Relaxed structures from a DFT study of a vacancy of Be next to a vacancy of O in BeO (P63mc)

They can include metastable forms, forms that only their symmetry keeps from distorting, and reference structures, such as a clean host or a free molecule. Many lattices were held, and may come from another functional. Learned potentials proposed many of the starting structures, and made any amorphous part.

A supercell with the defect (111 Be and 111 O atoms, charge -2), relaxed in r2SCAN:
222
Lattice="-1.3454 -11.6513 4.3706 -9.4176 -6.9908 -4.3706 9.4176 2.3303 -8.7411" pbc="T T T"
O 0 -7.767 -11.463
O -1.347 -5.437 -11.463
O 1.345 -5.438 -11.462
O 2.693 -3.11 -11.461
Be -0.001 -6.216 -10.921
Be 1.346 -3.884 -10.925
O -1.345 -13.205 -9.276
O 0 -10.877 -9.284
O -1.345 -8.542 -9.278
O 1.345 -8.542 -9.278
O -2.693 -6.212 -9.284
O 0 -6.214 -9.279
O 2.692 -6.212 -9.284
O 1.346 -3.883 -9.28
O 4.037 -3.885 -9.276
O 5.386 -1.564 -9.275
Be -1.344 -14.757 -8.742
Be 0 -12.425 -8.741
Be -1.343 -10.096 -8.734
Be 1.343 -10.096 -8.735
Be -2.689 -7.766 -8.734
Be 0 -7.767 -8.71
Be 2.689 -7.766 -8.734
Be -1.346 -5.44 -8.734
Be 1.345 -5.44 -8.733
Be 4.037 -5.44 -8.741
Be 0.001 -3.108 -8.736
Be 2.69 -3.107 -8.739
Be 5.387 -3.112 -8.742
Be 4.038 -0.777 -8.74
Be 6.727 -0.779 -8.744
Be 8.07 1.553 -8.742
O -1.346 -14.761 -7.091
O -2.693 -12.434 -7.092
O 0 -12.437 -7.093
O 2.693 -12.435 -7.092
O -4.036 -10.099 -7.089
O -1.344 -10.115 -7.108
O 1.344 -10.115 -7.108
O 4.036 -10.098 -7.089
O -5.387 -7.768 -7.091
O -2.704 -7.758 -7.108
O 0 -7.767 -7.086
O 2.705 -7.758 -7.108
O 5.388 -7.767 -7.092
O -4.043 -5.434 -7.092
O -1.36 -5.43 -7.108
O 1.361 -5.43 -7.108
O 4.042 -5.433 -7.093
O 6.726 -5.435 -7.084
O 0.001 -3.107 -7.089
O 2.695 -3.102 -7.092
O 5.381 -3.105 -7.09
O 8.069 -3.103 -7.085
O 4.034 -0.773 -7.088
O 6.725 -0.775 -7.092
Be -2.697 -15.534 -6.554
Be -4.042 -13.206 -6.555
Be -1.346 -13.204 -6.553
Be 1.346 -13.204 -6.554
Be -5.382 -10.879 -6.555
Be 0 -10.865 -6.551
Be -5.38 -6.215 -6.554
Be -2.683 -6.219 -6.551
Be 2.683 -6.219 -6.55
Be 5.381 -6.213 -6.554
Be 4.035 -3.884 -6.553
Be 6.727 -3.882 -6.554
Be 2.689 -1.548 -6.555
Be 5.377 -1.549 -6.555
Be 6.718 0.781 -6.558
Be -2.681 -10.871 -6.543
Be 2.681 -10.871 -6.544
Be -4.027 -8.54 -6.544
Be -1.337 -8.54 -6.495
Be 1.337 -8.54 -6.495
Be 4.027 -8.538 -6.543
Be 0 -6.224 -6.495
Be -1.345 -3.894 -6.543
Be 1.346 -3.894 -6.543
Be 8.072 -1.553 -6.55
O -1.485 -8.626 -4.956
O 1.486 -8.626 -4.957
O 0 -6.052 -4.956
O -5.38 -15.536 -4.905
O -2.69 -15.534 -4.908
O -6.727 -13.205 -4.899
O -4.041 -13.214 -4.904
O -1.345 -13.211 -4.904
O 1.345 -13.211 -4.906
O -5.387 -10.879 -4.904
O -2.709 -10.909 -4.903
O 0 -10.883 -4.912
O 2.71 -10.909 -4.904
O 5.387 -10.878 -4.905
O -6.737 -8.544 -4.903
O -4.074 -8.545 -4.903
O 4.075 -8.544 -4.904
O 6.736 -8.545 -4.903
O -5.384 -6.212 -4.904
O -2.696 -6.211 -4.912
O 2.697 -6.211 -4.911
O 5.385 -6.212 -4.904
O -1.365 -3.851 -4.902
O 1.366 -3.851 -4.902
O 4.041 -3.881 -4.904
O 6.726 -3.884 -4.907
O 5.381 -1.554 -4.908
O 2.696 -1.545 -4.903
Be -5.383 -17.088 -4.371
Be -6.731 -14.762 -4.373
Be -4.039 -14.762 -4.37
Be -5.385 -12.431 -4.373
Be -2.693 -12.429 -4.369
Be 0 -12.412 -4.372
Be -6.728 -10.1 -4.374
Be -4.027 -10.094 -4.378
Be 4.026 -10.093 -4.379
Be -1.335 -10.047 -4.379
Be 1.335 -10.046 -4.379
Be -8.074 -7.769 -4.37
Be -5.38 -7.77 -4.37
Be -2.64 -7.785 -4.379
Be 2.641 -7.785 -4.379
Be 5.38 -7.769 -4.369
Be -1.305 -5.472 -4.379
Be 1.306 -5.472 -4.379
Be -6.723 -5.436 -4.371
Be -4.02 -5.446 -4.372
Be 4.022 -5.446 -4.371
Be 6.725 -5.436 -4.369
Be -2.69 -3.106 -4.369
Be 0.001 -3.117 -4.378
Be 2.691 -3.105 -4.369
Be 5.383 -3.107 -4.365
Be 4.039 -0.773 -4.37
O -8.074 -17.093 -2.713
O -6.724 -14.755 -2.714
O -4.039 -14.754 -2.721
O -8.068 -12.424 -2.715
O -5.379 -12.425 -2.72
O -2.688 -12.426 -2.715
O 0.001 -12.425 -2.718
O -6.725 -10.096 -2.721
O -4.032 -10.096 -2.72
O -1.333 -10.08 -2.713
O 1.333 -10.08 -2.713
O 4.032 -10.095 -2.722
O -5.377 -7.767 -2.717
O -2.668 -7.767 -2.714
O 2.669 -7.766 -2.713
O 5.378 -7.768 -2.717
O -1.336 -5.457 -2.713
O 1.336 -5.457 -2.713
O -4.032 -5.442 -2.719
O 4.033 -5.44 -2.718
O -2.69 -3.112 -2.715
O 0 -3.112 -2.72
O 2.69 -3.111 -2.716
O 1.344 -0.78 -2.718
Be -8.077 -15.532 -2.194
Be -5.381 -15.535 -2.183
Be -9.417 -13.21 -2.194
Be -6.725 -13.203 -2.184
Be -4.033 -13.202 -2.183
Be -1.342 -13.202 -2.184
Be -8.072 -10.874 -2.18
Be -5.374 -10.87 -2.187
Be -2.671 -10.853 -2.192
Be 2.672 -10.852 -2.192
Be 0 -10.848 -2.195
Be -6.72 -8.544 -2.185
Be -4.006 -8.54 -2.192
Be -1.221 -8.474 -2.211
Be 1.222 -8.473 -2.21
Be 4.006 -8.54 -2.192
Be 0 -6.358 -2.211
Be -5.373 -6.216 -2.187
Be -2.666 -6.229 -2.195
Be 2.667 -6.228 -2.194
Be -4.033 -3.891 -2.186
Be -1.336 -3.913 -2.193
Be 1.336 -3.913 -2.193
Be -0.001 -1.563 -2.189
Be 2.691 -1.559 -2.185
O -9.416 -17.866 -0.532
O -8.073 -15.535 -0.535
O -5.385 -15.534 -0.533
O -6.725 -13.204 -0.536
O -4.042 -13.197 -0.532
O -1.345 -13.198 -0.533
O -5.38 -10.873 -0.538
O -2.692 -10.876 -0.533
O 0 -10.874 -0.528
O 2.692 -10.875 -0.534
O -1.362 -8.555 -0.505
O 1.362 -8.554 -0.505
O -4.038 -8.544 -0.534
O -2.69 -6.216 -0.529
O 0 -6.195 -0.505
O -1.346 -3.883 -0.534
O 1.345 -3.882 -0.534
O -0.001 -1.554 -0.535
Be 0 -7.768 -0.061
Be -6.726 -14.759 0.001
Be -5.384 -12.424 0.005
Be -2.691 -12.427 -0.003
Be 0.001 -12.424 -0.003
Be -4.034 -10.096 -0.001
Be -1.346 -10.093 -0.003
Be 1.347 -10.092 -0.003
Be -2.686 -7.773 -0.002
Be -1.34 -5.44 -0.002
Be 1.341 -5.44 -0.003
Be 0 -3.112 -0.003
O -2.691 -12.431 1.652
O -1.344 -10.103 1.658
O 0 -7.768 1.651
Be -4.039 -13.209 2.187
Be -2.691 -10.875 2.186
Be 0 -10.877 2.185
Be -1.34 -8.541 2.176
